Relaxed structures from a DFT study of the etch step HBr(g) → Br (on 1 Hf) + H (on 1 O) (HBr splitting its H-Br bond, starting over Hf and O) on hydroxylated monoclinic HfO2(-111), with 2.3 terminal OH and 2.3 bridging OH per nm²

They can include metastable forms and reference structures, such as a clean host or a free molecule. Learned potentials proposed many of the starting structures, and made any amorphous part.

A slab (BrH13Hf36O78), relaxed in r2SCAN+rVV10 with the first 45 atoms held:
128
Lattice="11.8704 0 0 -4.9449 11.0328 0 0 0 27.5" pbc="T T F"
H 5.751 0.775 6.004
H 0.148 4.439 6
H 6.411 8.122 6.001
O 6.536 0.742 6.556
O 0.933 4.409 6.553
O 7.196 8.091 6.554
H 7.313 2.317 6.789
H 1.708 5.995 6.787
H -3.897 9.674 6.787
O 7.827 3.063 7.194
O 2.221 6.74 7.193
O -3.384 10.418 7.194
O 10.59 0.437 7.717
O 4.985 4.115 7.717
O -0.62 7.793 7.717
O 4.18 0.523 7.891
O -1.425 4.201 7.891
O 4.84 7.878 7.891
O 1.743 1.992 8.309
Hf 9.5 2.307 8.263
O 8.008 5.67 8.308
Hf 3.895 5.984 8.263
O 2.403 9.348 8.307
Hf -1.71 9.662 8.263
Hf 6.26 0.164 8.485
O 8.253 0.694 8.528
Hf 3.756 2.563 8.468
Hf 0.655 3.841 8.484
O 2.648 4.372 8.528
Hf -1.849 6.241 8.467
Hf 6.92 7.519 8.484
O -2.957 8.05 8.527
Hf 4.416 9.918 8.467
Hf 0.508 0.409 8.787
Hf 6.774 4.087 8.787
Hf 1.168 7.764 8.787
O 5.817 2.115 9.188
O 0.213 5.793 9.187
O 6.478 9.47 9.187
O -0.555 2.245 9.378
O 5.71 5.923 9.378
O 0.105 9.6 9.378
O 8.502 3.201 9.728
O 2.897 6.879 9.728
O -2.708 10.556 9.728
O 3.701 2.767 10.435
O -1.905 6.446 10.434
O 4.361 10.13 10.439
O 6.619 0.148 10.792
O 1.008 3.827 10.785
O 7.27 7.509 10.786
O 0.203 0.3 10.94
O 6.469 3.976 10.939
O 0.866 7.653 10.94
Hf 5.493 1.975 11.298
Hf -0.113 5.655 11.296
Hf 6.144 9.339 11.307
Hf -0.269 2.278 11.542
Hf 5.997 5.959 11.545
Hf 0.398 9.632 11.548
O 4.228 0.411 11.614
O -1.385 4.094 11.613
O 4.881 7.769 11.614
O 9.628 1.686 11.694
Hf 8.506 3.5 11.748
O 4.02 5.358 11.677
O -1.581 9.034 11.675
Hf -2.694 10.843 11.746
Hf 2.904 7.171 11.756
Hf 8.369 0.113 12.005
Hf 2.757 3.798 11.984
Hf -2.851 7.474 11.982
O 1.779 1.789 12.345
O 8.027 5.481 12.347
O 2.43 9.145 12.359
O 7.238 1.95 12.51
O 1.629 5.624 12.51
O -3.971 9.306 12.502
O 4.549 3.004 12.852
O -1.054 6.681 12.851
O 5.201 10.347 12.873
O -0.24 2.582 13.566
O 5.979 6.223 13.578
O 0.382 9.888 13.581
O 8.785 3.558 13.907
O 3.194 7.194 13.923
O -2.389 10.884 13.912
O 2.424 3.654 14.083
O -3.184 7.341 14.076
O 3.075 11.001 14.102
Hf 1.489 1.671 14.476
Hf 7.722 5.374 14.509
Hf 2.131 9.03 14.518
O 5.589 1.395 14.756
Hf 7.585 1.933 14.798
Hf 4.491 3.212 14.817
O -0.008 5.063 14.757
Hf 1.983 5.593 14.817
Hf -1.111 6.895 14.813
O 6.255 8.752 14.766
Hf -3.621 9.282 14.797
O 0.253 0.105 14.925
Hf 5.146 10.569 14.864
Hf -1.29 3.489 14.989
O 6.501 3.777 15.004
Hf 5 7.15 15.048
O 0.904 7.439 15.025
Hf -0.594 10.819 15.044
O 9.663 1.606 15.3
O 4.051 5.245 15.417
O -1.541 8.923 15.397
O 3.25 1.663 15.579
O -2.348 5.354 15.564
O 3.912 8.998 15.583
O 6.679 6.393 16.102
O 1.081 10.067 16.104
O 0.337 2.637 16.158
H 7.198 7.142 16.503
H 1.607 10.812 16.501
H 0.865 3.382 16.567
O 7.358 1.32 16.718
O 1.688 4.912 16.722
O -3.883 8.668 16.714
H -0.303 1.444 17.141
H 8.149 1.247 17.262
H 2.469 4.88 17.281
H -3.105 8.642 17.276
Br 10.895 0.318 17.868

A slab (BrH13Hf36O78), relaxed in r2SCAN+rVV10 with the first 45 atoms held:
128
Lattice="11.8704 0 0 -4.9449 11.0328 0 0 0 27.5" pbc="T T F"
H 5.751 0.775 6.004
H 0.148 4.439 6
H 6.411 8.122 6.001
O 6.536 0.742 6.556
O 0.933 4.409 6.553
O 7.196 8.091 6.554
H 7.313 2.317 6.789
H 1.708 5.995 6.787
H -3.897 9.674 6.787
O 7.827 3.063 7.194
O 2.221 6.74 7.193
O -3.384 10.418 7.194
O 10.59 0.437 7.717
O 4.985 4.115 7.717
O -0.62 7.793 7.717
O 4.18 0.523 7.891
O -1.425 4.201 7.891
O 4.84 7.878 7.891
O 1.743 1.992 8.309
Hf 9.5 2.307 8.263
O 8.008 5.67 8.308
Hf 3.895 5.984 8.263
O 2.403 9.348 8.307
Hf -1.71 9.662 8.263
Hf 6.26 0.164 8.485
O 8.253 0.694 8.528
Hf 3.756 2.563 8.468
Hf 0.655 3.841 8.484
O 2.648 4.372 8.528
Hf -1.849 6.241 8.467
Hf 6.92 7.519 8.484
O -2.957 8.05 8.527
Hf 4.416 9.918 8.467
Hf 0.508 0.409 8.787
Hf 6.774 4.087 8.787
Hf 1.168 7.764 8.787
O 5.817 2.115 9.188
O 0.213 5.793 9.187
O 6.478 9.47 9.187
O -0.555 2.245 9.378
O 5.71 5.923 9.378
O 0.105 9.6 9.378
O 8.502 3.201 9.728
O 2.897 6.879 9.728
O -2.708 10.556 9.728
O 3.694 2.763 10.432
O -1.907 6.452 10.448
O 4.368 10.118 10.431
O 6.612 0.144 10.774
O 1.001 3.836 10.79
O 7.28 7.503 10.799
O 0.206 0.293 10.942
O 6.465 3.976 10.935
O 0.871 7.654 10.947
Hf 5.49 1.974 11.293
Hf -0.135 5.672 11.336
Hf 6.164 9.326 11.301
Hf -0.264 2.281 11.541
Hf 6 5.958 11.535
Hf 0.392 9.63 11.541
O 4.228 0.411 11.628
O -1.385 4.092 11.629
O 4.88 7.773 11.633
O 9.63 1.681 11.658
O 4.011 5.363 11.668
O -1.581 9.037 11.675
Hf 8.508 3.49 11.751
Hf 2.903 7.167 11.75
Hf -2.7 10.848 11.752
Hf 8.371 0.123 11.959
Hf 2.749 3.795 11.972
Hf -2.817 7.46 12.031
O 1.765 1.802 12.341
O 2.459 9.161 12.338
O 8.019 5.463 12.359
O 7.234 1.937 12.484
O 1.628 5.625 12.526
O -3.96 9.293 12.519
O 4.542 3.013 12.837
O 5.219 10.375 12.843
O -1.049 6.686 12.918
O -0.282 2.533 13.575
O 5.95 6.204 13.563
O 0.405 9.855 13.57
O 8.777 3.48 13.895
O -2.425 10.914 13.905
O 3.107 7.222 13.954
O 2.412 3.64 14.079
O -3.215 7.29 14.132
O 3.091 11.013 14.072
Hf 1.466 1.68 14.509
Hf 7.68 5.324 14.494
Hf 2.191 9.118 14.481
O 5.591 1.374 14.682
O 6.248 8.741 14.719
Hf 7.581 1.921 14.798
Hf 4.488 3.187 14.8
O -0.028 5.103 14.795
Hf 2 5.542 14.817
Hf -3.623 9.282 14.806
Hf 5.177 10.579 14.808
O 0.246 0.088 15.025
Hf -1.27 3.454 15.041
O 6.484 3.745 15.018
Hf -1.257 6.834 15.002
Hf 4.998 7.152 15.024
Hf -0.611 10.815 15.008
O 0.968 7.497 15.296
O -1.556 8.951 15.269
O 9.657 1.563 15.402
O 4.06 5.235 15.357
O 9.437 5.225 15.541
O 3.266 1.656 15.57
O 3.94 9.045 15.571
O 0.406 2.701 16.09
O 6.64 6.39 16.084
O 1.08 10.078 16.074
H 0.748 7.642 16.25
H 0.92 3.434 16.524
H 7.179 7.134 16.479
H 1.574 10.827 16.506
O 7.276 1.328 16.714
O 1.767 4.921 16.719
O -3.862 8.628 16.699
H -3.081 8.454 17.244
H 8.027 1.318 17.314
H 2.522 4.897 17.312
Br -0.914 7.007 17.687

A slab (BrH13Hf36O78), relaxed in r2SCAN+rVV10 with the first 45 atoms held:
128
Lattice="11.8704 0 0 -4.9449 11.0328 0 0 0 27.5" pbc="T T F"
H 5.751 0.775 6.004
H 0.148 4.439 6
H 6.411 8.122 6.001
O 6.536 0.742 6.556
O 0.933 4.409 6.553
O 7.196 8.091 6.554
H 7.313 2.317 6.789
H 1.708 5.995 6.787
H -3.897 9.674 6.787
O 7.827 3.063 7.194
O 2.221 6.74 7.193
O -3.384 10.418 7.194
O 10.59 0.437 7.717
O 4.985 4.115 7.717
O -0.62 7.793 7.717
O 4.18 0.523 7.891
O -1.425 4.201 7.891
O 4.84 7.878 7.891
O 1.743 1.992 8.309
Hf 9.5 2.307 8.263
O 8.008 5.67 8.308
Hf 3.895 5.984 8.263
O 2.403 9.348 8.307
Hf -1.71 9.662 8.263
Hf 6.26 0.164 8.485
O 8.253 0.694 8.528
Hf 3.756 2.563 8.468
Hf 0.655 3.841 8.484
O 2.648 4.372 8.528
Hf -1.849 6.241 8.467
Hf 6.92 7.519 8.484
O -2.957 8.05 8.527
Hf 4.416 9.918 8.467
Hf 0.508 0.409 8.787
Hf 6.774 4.087 8.787
Hf 1.168 7.764 8.787
O 5.817 2.115 9.188
O 0.213 5.793 9.187
O 6.478 9.47 9.187
O -0.555 2.245 9.378
O 5.71 5.923 9.378
O 0.105 9.6 9.378
O 8.502 3.201 9.728
O 2.897 6.879 9.728
O -2.708 10.556 9.728
O 3.701 2.767 10.435
O -1.907 6.446 10.434
O 4.36 10.126 10.439
O 6.618 0.149 10.791
O 1.008 3.824 10.784
O 7.272 7.506 10.789
O 0.205 0.3 10.941
O 6.472 3.977 10.94
O 0.865 7.655 10.938
Hf 5.494 1.976 11.297
Hf -0.115 5.654 11.295
Hf 6.145 9.337 11.306
Hf -0.267 2.277 11.546
Hf 5.998 5.956 11.546
Hf 0.394 9.634 11.544
O 4.225 0.414 11.61
O -1.382 4.091 11.613
O 4.883 7.768 11.617
O 9.627 1.681 11.684
O 4.022 5.357 11.677
O -1.585 9.037 11.678
Hf 8.512 3.495 11.752
Hf 2.905 7.17 11.752
Hf -2.698 10.851 11.75
Hf 8.369 0.114 12.002
Hf 2.756 3.796 11.984
Hf -2.85 7.475 11.984
O 1.772 1.795 12.354
O 8.036 5.474 12.355
O 2.429 9.147 12.358
O 7.238 1.95 12.51
O 1.628 5.624 12.499
O -3.973 9.307 12.507
O 4.551 3.003 12.849
O -1.057 6.683 12.846
O 5.207 10.35 12.871
O -0.272 2.55 13.574
O 5.989 6.22 13.578
O 0.379 9.9 13.575
O 8.803 3.534 13.92
O 3.193 7.185 13.912
O -2.397 10.883 13.918
O 2.429 3.662 14.083
O -3.181 7.339 14.086
O 3.084 11.014 14.101
Hf 1.472 1.685 14.508
Hf 7.738 5.363 14.51
Hf 2.125 9.029 14.503
O -0.009 5.073 14.743
O 5.599 1.396 14.757
Hf 7.592 1.934 14.799
Hf 4.495 3.214 14.812
Hf 1.984 5.602 14.805
Hf -1.111 6.89 14.809
O 6.26 8.749 14.775
Hf -3.616 9.29 14.792
Hf 5.15 10.564 14.861
O 0.248 0.101 14.97
Hf -1.258 3.471 15.034
O 6.507 3.779 15
Hf 5.001 7.144 15.037
O 0.899 7.449 15.004
Hf -0.597 10.826 15.038
O 9.662 1.584 15.4
O 4.061 5.246 15.412
O -1.544 8.924 15.402
O 3.263 1.666 15.574
O -2.342 5.345 15.576
O 3.899 8.986 15.55
O 0.418 2.713 16.098
O 6.685 6.393 16.106
O 1.08 10.066 16.103
H 0.934 3.459 16.503
H 7.197 7.133 16.512
H 1.599 10.808 16.503
O 7.324 1.361 16.741
O 1.701 5.015 16.733
O -3.876 8.762 16.75
H 8.137 1.39 17.253
H 2.491 4.975 17.278
H -3.061 8.711 17.257
Br 5.746 10.257 17.911
H 4.459 10.694 18.347

A slab (BrH13Hf36O78), relaxed in r2SCAN+rVV10 with the first 45 atoms held:
128
Lattice="11.8704 0 0 -4.9449 11.0328 0 0 0 27.5" pbc="T T F"
H 5.751 0.775 6.004
H 0.148 4.439 6
H 6.411 8.122 6.001
O 6.536 0.742 6.556
O 0.933 4.409 6.553
O 7.196 8.091 6.554
H 7.313 2.317 6.789
H 1.708 5.995 6.787
H -3.897 9.674 6.787
O 7.827 3.063 7.194
O 2.221 6.74 7.193
O -3.384 10.418 7.194
O 10.59 0.437 7.717
O 4.985 4.115 7.717
O -0.62 7.793 7.717
O 4.18 0.523 7.891
O -1.425 4.201 7.891
O 4.84 7.878 7.891
O 1.743 1.992 8.309
Hf 9.5 2.307 8.263
O 8.008 5.67 8.308
Hf 3.895 5.984 8.263
O 2.403 9.348 8.307
Hf -1.71 9.662 8.263
Hf 6.26 0.164 8.485
O 8.253 0.694 8.528
Hf 3.756 2.563 8.468
Hf 0.655 3.841 8.484
O 2.648 4.372 8.528
Hf -1.849 6.241 8.467
Hf 6.92 7.519 8.484
O -2.957 8.05 8.527
Hf 4.416 9.918 8.467
Hf 0.508 0.409 8.787
Hf 6.774 4.087 8.787
Hf 1.168 7.764 8.787
O 5.817 2.115 9.188
O 0.213 5.793 9.187
O 6.478 9.47 9.187
O -0.555 2.245 9.378
O 5.71 5.923 9.378
O 0.105 9.6 9.378
O 8.502 3.201 9.728
O 2.897 6.879 9.728
O -2.708 10.556 9.728
O 3.693 2.761 10.434
O -1.911 6.423 10.432
O 4.354 10.117 10.432
O 6.613 0.147 10.791
O 0.997 3.821 10.794
O 7.277 7.487 10.783
O 0.203 0.307 10.941
O 6.474 3.974 10.937
O 0.871 7.66 10.935
Hf 5.488 1.98 11.297
Hf -0.111 5.651 11.292
Hf 6.159 9.322 11.278
Hf 5.998 5.943 11.544
Hf 0.39 9.632 11.545
O 4.226 0.415 11.624
Hf -0.275 2.28 11.602
O 4.891 7.761 11.613
O 9.624 1.671 11.678
O -1.377 4.088 11.657
O 4.019 5.359 11.664
Hf 2.91 7.172 11.749
O -1.587 9.043 11.661
Hf -2.706 10.859 11.747
Hf 8.522 3.479 11.76
Hf 8.357 0.116 11.986
Hf 2.75 3.802 11.98
Hf -2.844 7.481 11.968
O 1.756 1.804 12.366
O 8.051 5.441 12.376
O 2.438 9.151 12.366
O 7.239 1.957 12.504
O 1.631 5.632 12.497
O -3.974 9.316 12.478
O 4.542 3.019 12.833
O -1.033 6.711 12.822
O 5.214 10.337 12.82
O 5.986 6.185 13.57
O 0.379 9.868 13.578
O -0.335 2.488 13.654
O 3.205 7.185 13.916
O -2.408 10.87 13.912
O 8.833 3.456 14.026
O -3.179 7.369 14.036
O 2.424 3.666 14.078
O 3.129 11.03 14.096
Hf 1.438 1.676 14.509
Hf 7.74 5.347 14.508
Hf 2.136 9.033 14.509
O 5.585 1.383 14.657
O 6.273 8.69 14.698
Hf 7.528 1.928 14.829
Hf 4.47 3.207 14.795
O 0.001 5.1 14.758
Hf 1.998 5.605 14.821
Hf -1.096 6.951 14.775
Hf -3.6 9.269 14.798
Hf 5.195 10.44 14.768
O 0.243 0.048 15.011
O 6.484 3.767 14.977
Hf 5.008 7.096 15.038
O 0.926 7.463 15.005
Hf -0.607 10.829 15.025
Hf -1.241 3.598 15.195
O 4.067 5.23 15.406
O -1.545 8.941 15.411
O 9.712 1.412 15.541
O -2.33 5.466 15.471
O 3.275 1.651 15.557
O 3.94 8.97 15.567
O 0.512 2.714 16.072
O 6.696 6.368 16.088
O 1.085 10.08 16.086
H 9.762 1.509 16.513
H 7.212 7.119 16.493
H 1.583 10.798 16.545
H 0.995 3.404 16.582
O 7.226 1.39 16.74
O 1.73 5.071 16.75
O 7.954 8.656 16.709
H 2.495 5.067 17.33
H -3.163 8.622 17.304
H 7.75 1.724 17.476
Br 9.747 3.451 17.754

A slab (BrH13Hf36O78), relaxed in r2SCAN+rVV10 with the first 45 atoms held:
128
Lattice="11.8704 0 0 -4.9449 11.0328 0 0 0 27.5" pbc="T T F"
H 5.751 0.775 6.004
H 0.148 4.439 6
H 6.411 8.122 6.001
O 6.536 0.742 6.556
O 0.933 4.409 6.553
O 7.196 8.091 6.554
H 7.313 2.317 6.789
H 1.708 5.995 6.787
H -3.897 9.674 6.787
O 7.827 3.063 7.194
O 2.221 6.74 7.193
O -3.384 10.418 7.194
O 10.59 0.437 7.717
O 4.985 4.115 7.717
O -0.62 7.793 7.717
O 4.18 0.523 7.891
O -1.425 4.201 7.891
O 4.84 7.878 7.891
O 1.743 1.992 8.309
Hf 9.5 2.307 8.263
O 8.008 5.67 8.308
Hf 3.895 5.984 8.263
O 2.403 9.348 8.307
Hf -1.71 9.662 8.263
Hf 6.26 0.164 8.485
O 8.253 0.694 8.528
Hf 3.756 2.563 8.468
Hf 0.655 3.841 8.484
O 2.648 4.372 8.528
Hf -1.849 6.241 8.467
Hf 6.92 7.519 8.484
O -2.957 8.05 8.527
Hf 4.416 9.918 8.467
Hf 0.508 0.409 8.787
Hf 6.774 4.087 8.787
Hf 1.168 7.764 8.787
O 5.817 2.115 9.188
O 0.213 5.793 9.187
O 6.478 9.47 9.187
O -0.555 2.245 9.378
O 5.71 5.923 9.378
O 0.105 9.6 9.378
O 8.502 3.201 9.728
O 2.897 6.879 9.728
O -2.708 10.556 9.728
O 3.695 2.771 10.434
O -1.909 6.424 10.429
O 4.357 10.123 10.431
O 6.615 0.15 10.79
O 1.001 3.819 10.796
O 7.277 7.486 10.781
O 0.204 0.309 10.942
O 6.473 3.975 10.938
O 0.87 7.66 10.937
Hf 5.486 1.983 11.295
Hf -0.106 5.649 11.289
Hf 6.158 9.321 11.277
Hf 5.996 5.945 11.546
Hf 0.392 9.635 11.544
O 4.224 0.415 11.61
Hf -0.272 2.282 11.605
O 4.888 7.762 11.603
O 9.629 1.672 11.689
O -1.375 4.086 11.653
O 4.02 5.361 11.676
O -1.583 9.039 11.669
Hf -2.704 10.856 11.742
Hf 8.522 3.48 11.76
Hf 2.907 7.172 11.752
Hf 8.358 0.118 11.985
Hf 2.748 3.807 11.992
Hf -2.845 7.478 11.963
O 1.76 1.801 12.362
O 8.052 5.44 12.373
O 2.441 9.155 12.362
O 7.239 1.959 12.504
O 1.628 5.632 12.498
O -3.974 9.315 12.476
O 4.535 3.008 12.837
O -1.042 6.686 12.82
O 5.213 10.332 12.819
O 5.999 6.215 13.568
O 0.39 9.899 13.573
O -0.312 2.516 13.666
O 3.212 7.199 13.92
O -2.398 10.871 13.906
O 8.846 3.456 14.027
O -3.175 7.371 14.033
O 8.082 0.006 14.095
O 2.415 3.663 14.098
Hf 1.464 1.666 14.493
Hf 7.738 5.351 14.502
Hf 2.144 9.041 14.503
O 5.592 1.382 14.678
O 6.275 8.691 14.705
Hf 7.533 1.931 14.829
Hf 4.473 3.206 14.799
O 0.017 5.115 14.84
Hf 2.023 5.629 14.848
Hf -1.1 6.955 14.765
Hf -3.6 9.269 14.793
Hf 5.2 10.442 14.767
O 0.907 7.49 14.933
O 0.248 0.045 14.989
O 6.493 3.768 14.961
Hf -0.601 10.828 15.03
Hf 5.009 7.096 15.052
Hf -1.235 3.606 15.197
O 4.1 5.206 15.335
O -1.542 8.941 15.41
O -2.336 5.461 15.471
O 9.714 1.424 15.551
O 3.272 1.639 15.568
O 3.945 8.979 15.568
O 0.507 2.664 16.065
O 6.704 6.366 16.09
O 1.09 10.077 16.093
H 9.771 1.502 16.522
H 7.218 7.116 16.497
H 1.589 10.789 16.555
O 7.96 8.666 16.71
O 7.246 1.426 16.751
O 1.952 5.542 16.821
H 0.895 2.986 16.884
H 1.178 5.751 17.349
H -3.153 8.636 17.299
H 7.761 1.752 17.496
Br 9.896 3.484 17.8

A slab (BrH13Hf36O78), relaxed in r2SCAN+rVV10 with the first 45 atoms held:
128
Lattice="11.8704 0 0 -4.9449 11.0328 0 0 0 27.5" pbc="T T F"
H 5.751 0.775 6.004
H 0.148 4.439 6
H 6.411 8.122 6.001
O 6.536 0.742 6.556
O 0.933 4.409 6.553
O 7.196 8.091 6.554
H 7.313 2.317 6.789
H 1.708 5.995 6.787
H -3.897 9.674 6.787
O 7.827 3.063 7.194
O 2.221 6.74 7.193
O -3.384 10.418 7.194
O 10.59 0.437 7.717
O 4.985 4.115 7.717
O -0.62 7.793 7.717
O 4.18 0.523 7.891
O -1.425 4.201 7.891
O 4.84 7.878 7.891
O 1.743 1.992 8.309
Hf 9.5 2.307 8.263
O 8.008 5.67 8.308
Hf 3.895 5.984 8.263
O 2.403 9.348 8.307
Hf -1.71 9.662 8.263
Hf 6.26 0.164 8.485
O 8.253 0.694 8.528
Hf 3.756 2.563 8.468
Hf 0.655 3.841 8.484
O 2.648 4.372 8.528
Hf -1.849 6.241 8.467
Hf 6.92 7.519 8.484
O -2.957 8.05 8.527
Hf 4.416 9.918 8.467
Hf 0.508 0.409 8.787
Hf 6.774 4.087 8.787
Hf 1.168 7.764 8.787
O 5.817 2.115 9.188
O 0.213 5.793 9.187
O 6.478 9.47 9.187
O -0.555 2.245 9.378
O 5.71 5.923 9.378
O 0.105 9.6 9.378
O 8.502 3.201 9.728
O 2.897 6.879 9.728
O -2.708 10.556 9.728
O 3.708 2.766 10.435
O -1.921 6.411 10.432
O 4.354 10.123 10.431
O 6.619 0.167 10.804
O 1.003 3.822 10.784
O 7.263 7.492 10.782
O 0.2 0.3 10.936
O 6.469 3.976 10.93
O 0.862 7.647 10.936
Hf 5.498 1.987 11.304
Hf -0.119 5.652 11.297
Hf 6.146 9.325 11.289
Hf 5.986 5.947 11.542
Hf 0.396 9.632 11.543
O 4.236 0.413 11.622
Hf -0.261 2.269 11.567
O 4.876 7.76 11.631
O 9.631 1.691 11.697
O -1.369 4.083 11.653
O 4.004 5.355 11.669
O -1.581 9.031 11.65
Hf -2.694 10.844 11.739
Hf 8.53 3.511 11.755
Hf 2.893 7.161 11.756
Hf 8.363 0.125 11.993
Hf 2.746 3.79 11.983
Hf -2.849 7.478 11.964
O 1.794 1.788 12.324
O 2.429 9.141 12.341
O 8.008 5.46 12.367
O 7.272 2.001 12.53
O 1.601 5.61 12.525
O -3.974 9.311 12.475
O 4.546 3.017 12.843
O -1.047 6.696 12.84
O 5.199 10.349 12.825
O -0.249 2.464 13.611
O 5.95 6.175 13.584
O 0.362 9.846 13.574
O 3.146 7.177 13.922
O -2.39 10.856 13.902
O -3.189 7.347 14.022
O 2.4 3.639 14.076
O 8.87 3.662 14.1
O 3.046 10.985 14.067
Hf 1.511 1.628 14.479
Hf 7.66 5.403 14.524
Hf 2.124 9.032 14.496
O 5.617 1.386 14.692
O 6.244 8.694 14.686
Hf 7.606 1.937 14.824
Hf 4.492 3.207 14.804
Hf 1.924 5.562 14.827
Hf -1.098 6.978 14.803
Hf -3.638 9.266 14.796
Hf 5.15 10.512 14.784
O -0.175 5.07 14.885
O 0.245 0.049 14.977
O 6.489 3.779 14.997
Hf 4.949 7.137 15.037
O 0.89 7.437 15.017
Hf -0.582 10.832 15.032
Hf -1.199 3.293 15.179
O 9.668 1.449 15.275
O 4.007 5.232 15.388
O -1.563 8.946 15.417
O 3.303 1.639 15.556
O 3.911 8.986 15.566
O -2.563 5.854 15.848
O 0.579 2.603 16.082
O 6.582 6.394 16.121
O 1.081 10.062 16.087
H 7.119 7.138 16.511
H 1.605 10.797 16.505
H 1.028 3.346 16.558
O 7.292 1.321 16.711
O 1.699 4.975 16.746
H 9.434 5.332 16.674
O 7.913 8.663 16.704
H 7.999 1.466 17.35
H 2.49 4.964 17.292
H -3.19 8.601 17.279
Br 9.776 3.522 17.722
